Relaxed structures: ZnO/Mg0.3125Zn0.6875O on Cd0.125Zn0.875O(0001)

Each layer is strained to the substrate's lattice, and an alloy is one quasirandom cell.

Bulk Mg0.3125Zn0.6875O, strained in its (0001) plane (5 Mg, 16 O and 11 Zn atoms), relaxed in r2SCAN+rVV10:
32
Lattice="6.548 0 0 -3.274 5.6707 0 0 0 10.209" pbc="T T T"
O 1.637 0.937 0.679
O 4.928 0.934 0.711
O 0.008 3.775 0.677
O 3.286 3.785 0.674
Mg 0.016 1.9 1.232
Zn 3.274 1.892 1.234
Mg -1.619 4.716 1.221
Mg 1.64 4.702 1.224
O -0.018 1.884 3.213
O 3.269 1.891 3.228
O -1.638 4.726 3.202
O 1.631 4.729 3.198
Zn 1.628 0.949 3.793
Mg 4.895 0.936 3.783
Zn 0.003 3.778 3.796
Zn 3.264 3.786 3.792
O 1.623 0.954 5.784
O 4.916 0.953 5.754
O 0 3.772 5.787
O 3.27 3.787 5.783
Zn 3.276 1.883 6.337
Zn -1.631 4.733 6.341
Zn 1.627 4.743 6.349
Mg -0.011 1.888 6.361
O -0.004 1.887 8.332
O 3.281 1.889 8.327
O -1.634 4.729 8.336
O 1.639 4.733 8.343
Zn 1.643 0.952 8.905
Zn 4.908 0.951 8.935
Zn 0.001 3.779 8.905
Zn 3.277 3.776 8.898

A superlattice of the two layers (9 Mg, 48 O and 39 Zn atoms), relaxed in r2SCAN:
96
Lattice="6.548 0 0 -3.274 5.6707 0 0 0 30.6993" pbc="T T T"
O 1.635 0.945 0.67
O 4.91 0.944 0.65
O 0.001 3.779 0.668
O 3.273 3.781 0.669
Zn -0.006 1.887 1.245
Zn 3.277 1.888 1.242
Zn -1.637 4.725 1.242
Zn 1.636 4.73 1.245
O 0 1.889 3.233
O 3.275 1.889 3.231
O -1.636 4.725 3.231
O 1.637 4.725 3.233
Zn 1.637 0.945 3.806
Zn 4.911 0.945 3.808
Zn 0 3.78 3.807
Zn 3.275 3.78 3.806
O 1.638 0.944 5.797
O 4.912 0.945 5.799
O 0.001 3.78 5.797
O 3.275 3.78 5.797
Zn 0.001 1.89 6.376
Zn 3.275 1.89 6.376
Zn -1.636 4.725 6.376
Zn 1.638 4.725 6.376
O 0.001 1.89 8.369
O 3.275 1.89 8.37
O -1.636 4.725 8.37
O 1.637 4.725 8.369
Zn 1.637 0.945 8.951
Zn 4.912 0.944 8.951
Zn 0.001 3.78 8.954
Zn 3.274 3.781 8.952
O 1.636 0.945 10.945
O 4.913 0.944 10.944
O 0.001 3.78 10.948
O 3.274 3.782 10.946
Zn 0 1.889 11.528
Zn 3.275 1.89 11.52
Zn -1.637 4.726 11.527
Zn 1.637 4.726 11.53
O -0.001 1.887 13.52
O 3.276 1.887 13.507
O -1.637 4.726 13.517
O 1.638 4.727 13.522
Zn 1.643 0.947 14.092
Zn 4.906 0.948 14.099
Zn -0.001 3.779 14.093
Zn 3.276 3.773 14.09
O 1.627 0.936 16.073
O 4.927 0.935 16.088
O 0 3.776 16.072
O 3.277 3.79 16.069
Mg 0.007 1.9 16.623
Zn 3.272 1.89 16.617
Mg -1.627 4.719 16.616
Mg 1.631 4.711 16.61
O -0.018 1.884 18.596
O 3.277 1.886 18.611
O -1.638 4.724 18.585
O 1.631 4.736 18.579
Zn 1.63 0.948 19.172
Mg 4.903 0.938 19.17
Zn 0.006 3.779 19.18
Zn 3.262 3.784 19.168
O 4.928 0.954 21.134
O 1.625 0.953 21.161
O 0.004 3.769 21.167
O 3.272 3.784 21.157
Mg -0.002 1.889 21.737
Zn 3.282 1.88 21.711
Zn -1.629 4.731 21.716
Zn 1.631 4.742 21.729
O -0.002 1.888 23.704
O 3.279 1.886 23.701
O -1.635 4.726 23.711
O 1.637 4.731 23.722
Zn 1.641 0.949 24.286
Zn 4.909 0.952 24.311
Zn 0 3.778 24.292
Zn 3.276 3.774 24.278
O 1.629 0.937 26.269
O 4.926 0.936 26.295
O 0.001 3.779 26.273
O 3.278 3.791 26.265
Mg 0.01 1.901 26.82
Zn 3.27 1.893 26.823
Mg -1.628 4.719 26.817
Mg 1.633 4.71 26.818
O -0.015 1.884 28.791
O 3.28 1.886 28.818
O -1.638 4.725 28.789
O 1.634 4.74 28.789
Mg 4.911 0.944 29.382
Zn 1.628 0.951 29.378
Zn 0.007 3.775 29.379
Zn 3.265 3.784 29.378

A superlattice of the two layers (7 Mg, 48 O and 41 Zn atoms), relaxed in r2SCAN:
96
Lattice="6.548 0 0 -3.274 5.6707 0 0 0 30.6993" pbc="T T T"
O -0.001 1.891 0.642
O 3.274 1.89 0.661
O -1.636 4.727 0.661
O 1.635 4.729 0.663
Zn 1.633 0.948 1.235
Zn 4.914 0.949 1.239
Zn -0.001 3.778 1.237
Zn 3.273 3.781 1.231
O 1.636 0.946 3.223
O 4.911 0.947 3.225
O -0.001 3.781 3.223
O 3.273 3.781 3.22
Zn 0 1.891 3.8
Zn 3.273 1.892 3.797
Zn -1.638 4.726 3.797
Zn 1.637 4.726 3.797
O 0 1.891 5.788
O 3.273 1.891 5.786
O -1.638 4.726 5.787
O 1.637 4.726 5.786
Zn 1.637 0.946 6.364
Zn 4.91 0.946 6.364
Zn 0 3.781 6.364
Zn 3.273 3.781 6.364
O 1.637 0.946 8.355
O 4.91 0.945 8.354
O 0 3.781 8.355
O 3.273 3.78 8.355
Zn -0.001 1.89 8.936
Zn 3.274 1.89 8.937
Zn -1.637 4.726 8.933
Zn 1.637 4.727 8.937
O -0.002 1.889 10.929
O 3.275 1.889 10.931
O -1.637 4.726 10.926
O 1.636 4.728 10.93
Zn 1.636 0.945 11.512
Zn 4.911 0.945 11.522
Zn -0.001 3.78 11.511
Zn 3.274 3.781 11.51
O 1.635 0.945 13.503
O 4.911 0.946 13.518
O -0.002 3.779 13.501
O 3.274 3.781 13.5
Zn 0.005 1.894 14.092
Zn 3.267 1.894 14.084
Zn -1.638 4.725 14.085
Zn 1.636 4.718 14.084
O -0.013 1.883 16.083
O 3.279 1.886 16.073
O -1.638 4.724 16.073
O 1.635 4.732 16.07
Mg 4.902 0.939 16.634
Zn 1.638 0.95 16.645
Zn 0.006 3.78 16.649
Zn 3.265 3.777 16.646
O 1.627 0.952 18.634
O 4.928 0.952 18.601
O 0.003 3.77 18.637
O 3.272 3.782 18.635
Mg -0.002 1.889 19.205
Zn 3.283 1.878 19.189
Zn -1.63 4.73 19.198
Zn 1.631 4.741 19.205
O -0.002 1.887 21.17
O 3.277 1.886 21.174
O -1.635 4.726 21.188
O 1.636 4.73 21.193
Zn 3.275 3.773 21.748
Zn 1.639 0.95 21.758
Zn 4.909 0.952 21.772
Zn -0.001 3.775 21.761
O 1.625 0.937 23.734
O -0.001 3.776 23.737
O 3.276 3.791 23.727
O 4.925 0.937 23.752
Mg 0.007 1.9 24.283
Zn 3.269 1.893 24.276
Mg -1.63 4.719 24.272
Mg 1.631 4.711 24.27
O -1.641 4.725 26.237
O 1.631 4.738 26.234
O -0.021 1.882 26.252
O 3.275 1.888 26.264
Zn 1.63 0.948 26.824
Mg 4.898 0.939 26.826
Zn 0.004 3.78 26.825
Zn 3.261 3.785 26.823
O 1.625 0.953 28.81
O 4.923 0.956 28.788
O 0.001 3.772 28.809
O 3.271 3.783 28.809
Mg -0.003 1.892 29.377
Zn 3.277 1.882 29.37
Zn -1.631 4.731 29.368
Zn 1.629 4.74 29.375
